Relaxed surfaces of Ti3Cu4Sn4 (P-42m)

Miller indices refer to the conventional cell with roughly a = 6.0 Å, c = 17.9 Å. A slab's termination, or an adsorbate's site, needn't be the most stable one. Unless it was free, the lattice is the bulk crystal's, which may come from another functional.

A (001) slab (12 Cu, 12 Sn and 9 Ti atoms), relaxed in r2SCAN with the first 20 atoms held:
33
Lattice="5.9729 0 0 0 5.9729 0 0 0 32.6129" pbc="T T F"
Ti 0 0 11.811
Sn 2.986 0 11.815
Sn 0 2.986 11.815
Cu 1.438 1.438 13.331
Cu 4.535 4.535 13.331
Sn 2.986 2.986 14.665
Ti 2.986 0 14.8
Ti 0 2.986 14.8
Sn 0 0 14.937
Cu 4.425 1.548 16.269
Cu 1.548 4.425 16.269
Sn 2.986 0 17.784
Sn 0 2.986 17.784
Ti 2.986 2.986 17.784
Cu 1.548 1.548 19.3
Cu 4.425 4.425 19.3
Sn 0 0 20.632
Ti 2.986 0 20.769
Ti 0 2.986 20.769
Sn 2.986 2.986 20.904
Cu 4.457 4.457 7.538
Sn 0.071 0.071 8.637
Sn 2.93 2.93 8.791
Ti 2.927 0.067 8.912
Ti 0.067 2.927 8.912
Cu 4.511 1.461 10.307
Cu 1.461 4.511 10.307
Cu 4.511 1.404 22.317
Cu 1.404 4.511 22.317
Cu 1.478 1.478 22.512
Ti 5.897 5.897 23.851
Sn 5.85 3.013 23.964
Sn 3.013 5.85 23.964

A (001) slab (24 Cu, 24 Sn and 18 Ti atoms), relaxed in r2SCAN:
66
Lattice="5.9729 0 0 0 11.9458 0 0 0 32.6129" pbc="T T F"
Ti 2.847 8.836 7.434
Sn 5.761 8.986 7.361
Sn 3.52 11.477 7.421
Cu 4.469 1.477 8.804
Cu 1.647 4.63 8.801
Cu 1.546 10.359 8.846
Cu 4.25 7.428 8.87
Sn 0.07 0.035 10.171
Sn 5.908 5.992 10.154
Ti 3.004 0.02 10.311
Sn 3.038 3.019 10.264
Ti 0.054 3.056 10.4
Ti 5.923 8.944 10.356
Ti 2.94 5.981 10.458
Sn 2.946 8.955 10.529
Cu 1.507 1.514 11.781
Cu 4.499 4.517 11.829
Cu 1.376 7.415 11.837
Cu 4.544 10.548 11.777
Ti 0.028 0.039 13.278
Sn 3.007 0.029 13.305
Sn 0.025 3.006 13.321
Ti 5.936 5.979 13.322
Sn 5.933 8.99 13.328
Sn 2.962 5.995 13.359
Cu 4.507 1.506 14.813
Cu 4.482 7.47 14.844
Cu 1.49 10.482 14.801
Cu 1.464 4.52 14.851
Sn 0.016 0.022 16.283
Ti 2.999 0.021 16.282
Sn 2.994 3.009 16.302
Ti 5.97 3.009 16.314
Ti 2.974 5.994 16.331
Sn 5.957 5.995 16.33
Ti 0.002 8.982 16.299
Sn 2.979 8.982 16.311
Cu 1.491 1.497 17.769
Cu 4.483 4.51 17.812
Cu 1.466 7.479 17.8
Cu 4.509 10.493 17.762
Ti 0.037 0.006 19.291
Sn 3.011 0.022 19.254
Sn 0.039 3.017 19.284
Sn 2.966 6.002 19.308
Ti 5.945 6.012 19.335
Sn 5.948 8.979 19.292
Cu 4.597 1.442 20.775
Cu 1.428 4.575 20.836
Cu 4.466 7.487 20.832
Cu 1.474 10.49 20.783
Sn 3.027 2.983 22.084
Ti 3.033 0.008 22.155
Ti 5.919 9.029 22.213
Ti 0.05 2.971 22.256
Ti 2.969 5.993 22.302
Sn 2.935 8.991 22.349
Sn 5.903 6.008 22.442
Sn 0.064 0.019 22.459
Cu 1.723 1.455 23.743
Cu 4.427 4.386 23.767
Cu 1.504 7.45 23.809
Cu 4.326 10.603 23.812
Ti 3.126 2.863 25.179
Sn 2.453 5.504 25.192
Sn 0.212 3.013 25.252

A (001) slab (12 Cu, 12 Sn and 9 Ti atoms), relaxed in r2SCAN with the first 16 atoms held:
33
Lattice="5.9729 0 0 0 5.9729 0 0 0 31.1078" pbc="T T F"
Ti 0 0 11.811
Sn 2.986 0 11.815
Sn 0 2.986 11.815
Cu 1.438 1.438 13.331
Cu 4.535 4.535 13.331
Sn 2.986 2.986 14.665
Ti 2.986 0 14.8
Ti 0 2.986 14.8
Sn 0 0 14.937
Cu 4.425 1.548 16.269
Cu 1.548 4.425 16.269
Sn 2.986 0 17.784
Sn 0 2.986 17.784
Ti 2.986 2.986 17.784
Cu 1.548 1.548 19.3
Cu 4.425 4.425 19.3
Cu 1.547 1.547 7.354
Cu 4.426 4.426 7.354
Sn 0 0 8.631
Ti 2.986 0 8.921
Ti 0 2.986 8.921
Sn 2.986 2.986 8.877
Cu 4.523 1.45 10.308
Cu 1.45 4.523 10.308
Sn 0 0 20.626
Ti 2.986 0 20.747
Ti 0 2.986 20.747
Sn 2.986 2.986 20.95
Cu 4.552 1.421 22.254
Cu 1.421 4.552 22.254
Ti 0 0 23.742
Sn 2.986 0 23.819
Sn 0 2.986 23.819

A (111) slab (36 Cu, 36 Sn and 27 Ti atoms), relaxed in r2SCAN with the first 33 atoms held:
99
Lattice="8.447 0 0 4.2235 18.4041 0 0 0 26.3778" pbc="T T F"
Sn 2.112 3.387 11.491
Sn 6.335 3.387 11.491
Sn 4.223 12.46 11.461
Sn 8.447 12.725 11.523
Cu 8.447 4.861 11.817
Cu 6.258 14.021 11.829
Cu 10.635 14.021 11.829
Cu 4.223 4.851 11.858
Ti 2.112 6.294 12.177
Ti 6.335 6.294 12.177
Ti 4.223 15.496 12.177
Sn 8.447 18.268 12.83
Sn 8.447 0.129 12.893
Sn 2.112 9.202 12.862
Sn 6.335 9.202 12.862
Cu 8.447 10.696 13.134
Cu 2.19 1.426 13.199
Cu 6.257 1.426 13.199
Cu 4.223 10.66 13.286
Ti 4.223 2.906 13.547
Ti 6.335 12.107 13.547
Ti 10.559 12.107 13.547
Sn 4.223 5.81 14.232
Sn 8.447 5.81 14.232
Sn 6.335 15.012 14.232
Sn 10.559 15.012 14.232
Cu 4.223 16.505 14.505
Cu 2.133 7.248 14.571
Cu 6.314 7.248 14.571
Cu 8.447 16.47 14.655
Ti 4.223 8.713 14.917
Ti 6.335 17.917 14.917
Ti 10.559 17.917 14.917
Sn 8.447 13.65 7.436
Sn 2.206 4.598 7.74
Sn 6.241 4.598 7.74
Cu 4.223 6.092 7.658
Sn 4.223 13.872 7.693
Cu 8.447 5.954 7.819
Cu 6.395 15.023 7.754
Cu 10.499 15.023 7.754
Ti 2.081 7.414 8.162
Ti 6.366 7.414 8.162
Ti 8.447 16.486 8.216
Sn 4.223 0.897 8.634
Sn 6.314 10.175 8.656
Sn 10.58 10.175 8.656
Sn 8.447 1.068 8.973
Cu 2.152 2.404 9.043
Cu 6.295 2.404 9.043
Cu 4.223 11.652 8.972
Cu 8.447 11.625 9.071
Ti 8.447 3.892 9.414
Ti 6.336 13.007 9.436
Ti 10.558 13.007 9.436
Sn 4.223 6.838 10.122
Sn 6.299 15.972 10.134
Sn 10.595 15.972 10.134
Sn 8.447 6.838 10.175
Cu 2.099 8.268 10.502
Cu 6.348 8.268 10.502
Cu 8.447 17.386 10.468
Cu 4.223 17.462 10.518
Ti 2.18 0.469 10.786
Ti 6.267 0.469 10.786
Ti 8.447 9.736 10.776
Sn 8.447 11.553 15.536
Sn 2.113 2.43 15.58
Sn 6.334 2.43 15.58
Sn 4.223 11.657 15.63
Cu 4.223 3.857 15.984
Cu 8.447 3.959 16.008
Cu 6.309 13.109 16
Cu 10.585 13.109 16
Ti 8.447 14.437 16.206
Ti 2.178 5.268 16.3
Ti 6.269 5.268 16.3
Ti 8.447 6.811 16.887
Ti 6.122 15.746 17.013
Ti 10.772 15.746 17.013
Sn 2.317 8.185 17.101
Sn 6.13 8.185 17.101
Cu 8.447 9.464 17.089
Sn 8.447 17.454 17.114
Sn 4.223 17.612 17.166
Cu 2.141 0.47 17.262
Cu 6.306 0.47 17.262
Cu 4.223 13.863 17.328
Ti 8.447 1.994 17.445
Cu 4.223 9.792 17.383
Ti 6.399 11.032 17.461
Ti 10.495 11.032 17.461
Sn 4.223 5.081 18.356
Cu 8.447 15.286 18.525
Sn 8.447 4.473 18.633
Cu 1.948 6.107 18.64
Cu 6.499 6.107 18.64
Sn 6.551 13.526 18.673
Sn 10.343 13.526 18.673

A (102) slab (36 Cu, 36 Sn and 27 Ti atoms), relaxed in r2SCAN with the first 41 atoms held:
99
Lattice="5.9729 0 0 0 21.5308 0 0 0 29.5713" pbc="T T F"
Sn 0 4.966 11.902
Ti 0 15.729 11.901
Sn 2.986 15.841 11.975
Cu 1.478 2.874 12.319
Cu 4.425 13.709 12.283
Sn 0 0.824 12.729
Ti 2.986 0.824 12.729
Sn 2.986 11.589 12.729
Cu 1.478 20.305 13.139
Cu 4.425 9.469 13.176
Sn 2.986 7.337 13.483
Ti 0 7.449 13.558
Sn 0 18.212 13.556
Cu 4.535 5.368 14.031
Cu 1.438 16.092 14.003
Sn 0 13.958 14.309
Ti 0 3.305 14.384
Sn 2.986 3.309 14.387
Ti 2.986 14.072 14.385
Cu 4.494 1.233 14.779
Cu 1.548 11.992 14.858
Sn 0 9.932 15.214
Ti 2.986 9.932 15.214
Ti 0 20.697 15.214
Sn 2.986 20.697 15.214
Cu 1.548 7.873 15.57
Cu 4.494 18.631 15.648
Ti 2.986 5.792 16.042
Ti 0 16.559 16.043
Sn 2.986 16.555 16.041
Sn 0 5.906 16.118
Cu 1.438 3.772 16.424
Cu 4.535 14.496 16.396
Sn 0 1.652 16.871
Ti 0 12.415 16.87
Sn 2.986 12.527 16.945
Cu 4.425 10.395 17.252
Cu 1.478 21.09 17.289
Sn 2.986 8.275 17.698
Sn 0 19.041 17.698
Ti 2.986 19.041 17.698
Cu 1.145 6.505 7.442
Sn 5.627 4.315 7.466
Ti 2.732 4.422 7.966
Sn 3.421 15.13 7.953
Cu 1.237 2.342 8.11
Cu 4.412 12.777 8.192
Sn 2.924 10.608 8.312
Ti 0.048 10.709 8.69
Sn 0.267 0.107 8.778
Cu 4.618 8.686 8.984
Cu 1.304 19.341 8.992
Sn 5.859 17.174 9.243
Sn 2.93 6.775 9.393
Ti 5.9 6.586 9.543
Ti 2.902 17.353 9.516
Cu 4.367 4.591 9.84
Cu 1.572 15.272 9.87
Sn 2.9 2.46 10.175
Ti 5.891 2.586 10.224
Sn 0.036 13.228 10.23
Ti 3.032 13.187 10.216
Cu 4.487 0.443 10.648
Cu 1.59 11.158 10.583
Sn 2.957 19.891 11.022
Ti 3.032 9.135 11.067
Ti 5.933 19.847 11.053
Sn 0.008 9.225 11.155
Cu 4.523 17.818 11.438
Cu 1.443 7.105 11.481
Cu 4.443 6.151 18.14
Cu 1.487 16.964 18.116
Sn 2.995 4.034 18.452
Ti 0.037 4.127 18.54
Sn 5.964 14.882 18.55
Cu 4.573 2.089 19.01
Cu 1.414 12.755 18.985
Sn 5.909 10.641 19.295
Ti 2.93 10.712 19.344
Ti 0.035 0.048 19.37
Sn 3.024 0.015 19.361
Cu 1.465 8.655 19.787
Cu 4.525 19.48 19.786
Ti 2.945 6.655 20.093
Ti 5.835 17.355 20.087
Sn 5.946 6.535 20.25
Sn 2.88 17.481 20.274
Cu 4.264 15.257 20.498
Cu 1.607 4.557 20.601
Ti 3.025 2.528 20.908
Ti 5.805 13.154 20.911
Sn 2.805 13.184 21.197
Sn 5.913 2.619 21.28
Cu 1.429 0.449 21.39
Cu 4.411 11.097 21.385
Sn 0.511 19.595 21.592
Ti 5.836 9.026 21.68
Sn 2.739 9.184 22.094
Cu 4.213 7.013 22.189

A (101) slab (48 Cu, 48 Sn and 36 Ti atoms), relaxed in r2SCAN:
132
Lattice="11.9458 0 0 0 18.8825 0 0 0 26.1212" pbc="T T F"
Cu 1.258 12.625 7.467
Cu 1.359 3.175 7.598
Sn 3.555 17.511 7.572
Sn 1.298 6.062 7.687
Sn 11.854 0.966 8.186
Sn 0.023 10.556 8.167
Sn 5.985 0.85 8.293
Cu 4.145 5.679 8.318
Cu 10.58 5.758 8.338
Cu 10.441 15.039 8.332
Cu 4.51 15.29 8.337
Ti 2.958 1.12 8.501
Ti 8.937 1.07 8.538
Sn 6.672 10.769 8.452
Ti 10.351 8.513 8.867
Cu 1.358 8.44 9.089
Sn 3.079 13.267 9.096
Sn 8.976 3.802 9.163
Cu 7.695 8.51 9.174
Sn 8.89 13.099 9.186
Ti 6.023 3.664 9.298
Cu 7.658 17.958 9.317
Cu 1.567 18.074 9.292
Ti 6.006 13.35 9.362
Ti 11.868 13.261 9.409
Sn 3.046 3.74 9.523
Ti 11.944 3.774 9.538
Sn 5.997 6.66 9.868
Cu 4.634 11.375 10.125
Sn 0.073 16.124 10.145
Ti 9.004 6.543 10.224
Cu 10.476 11.263 10.198
Ti 3.05 16.108 10.206
Sn 6.086 16.127 10.215
Cu 4.619 1.858 10.301
Cu 10.5 1.925 10.297
Ti 2.957 6.588 10.297
Ti 9.019 16.018 10.273
Sn 0.042 6.573 10.384
Sn 3.036 9.468 10.925
Ti 5.998 9.412 11.03
Cu 7.43 4.754 11.065
Ti 0.058 9.417 11.09
Cu 1.604 14.185 11.08
Ti 0.045 0.049 11.206
Sn 9.005 9.418 11.247
Cu 7.556 14.198 11.193
Ti 6.079 0.014 11.254
Sn 3.022 0.133 11.264
Sn 9.007 0.102 11.283
Cu 1.54 4.682 11.376
Cu 4.546 7.536 11.94
Ti 3.081 12.3 12.031
Ti 9.012 12.317 12.12
Sn 0.053 12.374 12.109
Sn 6.007 12.396 12.127
Cu 4.51 17.04 12.085
Cu 10.479 17.019 12.08
Sn 6.102 2.819 12.155
Cu 10.472 7.539 12.189
Sn 11.941 2.814 12.273
Ti 6.002 5.696 12.928
Cu 1.555 10.408 12.894
Sn 9.002 5.548 12.974
Cu 7.435 10.424 12.958
Sn 3.06 15.094 13.022
Sn 3.029 5.777 13.147
Sn 9.033 15.114 13.099
Cu 1.462 0.901 13.163
Cu 7.527 0.917 13.227
Ti 0.029 5.629 13.194
Sn 5.968 8.511 13.848
Cu 4.499 3.787 13.933
Sn 0.129 8.506 13.966
Cu 4.506 13.188 14.041
Cu 10.483 13.168 14.036
Sn 0.034 17.811 13.994
Sn 6.026 17.834 14.012
Ti 3.04 17.89 14.001
Ti 9.054 17.908 14.09
Cu 10.519 3.789 14.181
Cu 7.513 6.643 14.745
Sn 3.034 11.223 14.838
Sn 3.032 1.907 14.875
Sn 8.995 11.192 14.857
Ti 0.106 11.311 14.867
Ti 6.018 11.276 14.916
Cu 1.583 16.01 14.929
Ti 6.031 1.908 15.031
Cu 7.577 16.023 15.041
Ti 0.025 1.913 15.091
Cu 1.457 6.571 15.056
Sn 9.009 1.857 15.197
Sn 6.015 4.752 15.737
Ti 8.929 4.737 15.824
Cu 4.527 9.4 15.824
Cu 10.591 9.467 15.82
Ti 3.046 14.189 15.848
Cu 4.503 0.062 15.924
Ti 3.031 4.782 15.897
Sn 0.113 14.081 15.906
Ti 9.023 14.099 15.915
Sn 6.046 14.084 15.977
Cu 10.607 18.832 15.997
Sn 0.024 4.665 16.253
Ti 5.971 7.551 16.584
Sn 9.019 7.585 16.598
Ti 5.896 16.946 16.712
Ti 0.05 7.661 16.823
Cu 7.54 12.134 16.829
Cu 1.685 12.25 16.804
Ti 0.033 16.858 16.76
Cu 1.722 2.815 16.947
Sn 2.917 17.109 16.935
Cu 7.331 2.885 17.032
Sn 3.003 7.523 16.958
Sn 9.052 16.941 17.025
Ti 4.379 2.812 17.254
Ti 8.931 10.205 17.62
Ti 2.965 10.255 17.583
Sn 0.7 0.556 17.669
Cu 4.608 5.567 17.783
Cu 10.118 5.646 17.803
Sn 0.012 10.475 17.828
Cu 10.483 14.918 17.784
Cu 4.468 15.168 17.789
Sn 5.881 10.359 17.935
Sn 5.996 0.769 17.954
Sn 7.271 5.263 18.434
Cu 7.332 8.151 18.523
Sn 9.528 12.696 18.549
Cu 7.231 17.583 18.654

A (101) slab (48 Cu, 48 Sn and 36 Ti atoms), relaxed in r2SCAN:
132
Lattice="11.9458 0 0 0 18.8825 0 0 0 26.1212" pbc="T T F"
Cu 1.314 12.536 7.479
Cu 1.371 3.158 7.592
Sn 3.556 17.506 7.57
Sn 1.32 6.026 7.698
Sn 11.854 0.958 8.182
Sn 0.005 10.524 8.165
Sn 5.984 0.845 8.287
Cu 4.16 5.654 8.326
Cu 10.417 15.052 8.35
Cu 4.517 15.287 8.334
Cu 10.571 5.759 8.355
Ti 2.959 1.115 8.495
Ti 8.936 1.071 8.537
Sn 6.663 10.766 8.453
Ti 10.333 8.493 8.871
Cu 1.36 8.426 9.093
Sn 3.09 13.268 9.1
Sn 8.974 3.799 9.161
Cu 7.682 8.515 9.183
Sn 8.892 13.094 9.185
Ti 6.025 3.659 9.293
Cu 7.654 17.961 9.323
Cu 1.568 18.068 9.29
Ti 6.014 13.348 9.364
Ti 11.88 13.251 9.388
Sn 3.041 3.73 9.531
Ti -0.001 3.767 9.526
Sn 5.995 6.657 9.874
Cu 4.633 11.375 10.129
Sn 0.072 16.119 10.144
Ti 8.994 6.547 10.227
Cu 10.481 11.268 10.2
Ti 3.052 16.106 10.203
Sn 6.085 16.125 10.217
Cu 4.623 1.851 10.298
Cu 10.5 1.922 10.294
Ti 2.955 6.584 10.299
Ti 9.014 16.024 10.284
Sn 0.037 6.574 10.385
Sn 3.033 9.467 10.924
Ti 5.996 9.412 11.038
Cu 7.428 4.749 11.064
Ti 0.057 9.415 11.092
Cu 1.602 14.182 11.072
Ti 0.046 0.047 11.205
Sn 9.002 9.423 11.247
Cu 7.559 14.197 11.194
Ti 6.08 0.011 11.259
Sn 3.023 0.129 11.261
Sn 9.01 0.103 11.286
Cu 1.532 4.684 11.373
Cu 4.542 7.537 11.942
Ti 3.08 12.299 12.032
Ti 9.014 12.317 12.122
Sn 0.051 12.376 12.103
Sn 6.01 12.394 12.127
Cu 4.511 17.038 12.085
Cu 10.481 17.018 12.083
Sn 6.1 2.818 12.155
Cu 10.468 7.539 12.19
Sn 11.937 2.814 12.268
Ti 6 5.695 12.927
Cu 1.553 10.41 12.891
Sn 8.997 5.548 12.976
Cu 7.435 10.424 12.963
Sn 3.057 15.093 13.017
Sn 3.024 5.777 13.145
Sn 9.03 15.115 13.105
Cu 1.463 0.901 13.158
Cu 7.526 0.915 13.23
Ti 0.027 5.63 13.194
Cu 4.495 3.786 13.931
Sn 5.964 8.511 13.853
Sn 0.128 8.507 13.967
Cu 4.508 13.189 14.038
Cu 10.484 13.169 14.037
Sn 0.037 17.813 13.994
Sn 6.024 17.831 14.018
Ti 3.041 17.89 13.999
Ti 9.053 17.909 14.089
Cu 10.515 3.789 14.179
Cu 7.505 6.641 14.748
Sn 3.037 11.222 14.836
Sn 3.029 1.902 14.874
Sn 8.996 11.196 14.86
Ti 0.107 11.314 14.862
Ti 6.019 11.278 14.917
Cu 1.586 16.01 14.927
Ti 6.03 1.91 15.029
Cu 7.574 16.026 15.049
Ti 0.023 1.913 15.083
Cu 1.456 6.576 15.058
Sn 9.006 1.858 15.198
Sn 6.01 4.752 15.736
Ti 8.928 4.741 15.823
Cu 4.527 9.403 15.828
Cu 10.596 9.474 15.823
Ti 3.041 14.184 15.837
Cu 4.508 0.057 15.921
Ti 3.021 4.778 15.894
Sn 0.112 14.083 15.904
Ti 9.025 14.101 15.918
Sn 6.045 14.088 15.977
Cu 10.606 18.833 15.992
Sn 0.022 4.668 16.247
Ti 5.972 7.558 16.595
Sn 9.014 7.595 16.59
Ti 5.907 16.956 16.733
Ti 0.052 7.666 16.828
Cu 7.541 12.14 16.831
Cu 1.681 12.246 16.798
Ti 0.041 16.859 16.757
Cu 1.709 2.81 16.939
Sn 2.919 17.113 16.937
Cu 7.333 2.899 17.028
Sn 3.001 7.526 16.961
Sn 9.063 16.94 17.021
Ti 4.36 2.832 17.25
Ti 8.932 10.21 17.626
Ti 2.963 10.254 17.584
Sn 0.69 0.559 17.668
Cu 4.598 5.566 17.767
Cu 10.133 5.671 17.795
Sn 0.011 10.48 17.834
Cu 10.489 14.92 17.787
Cu 4.444 15.156 17.771
Sn 5.881 10.367 17.939
Sn 5.977 0.801 17.956
Sn 7.293 5.299 18.423
Cu 7.344 8.167 18.53
Sn 9.529 12.701 18.551
Cu 7.286 17.672 18.642
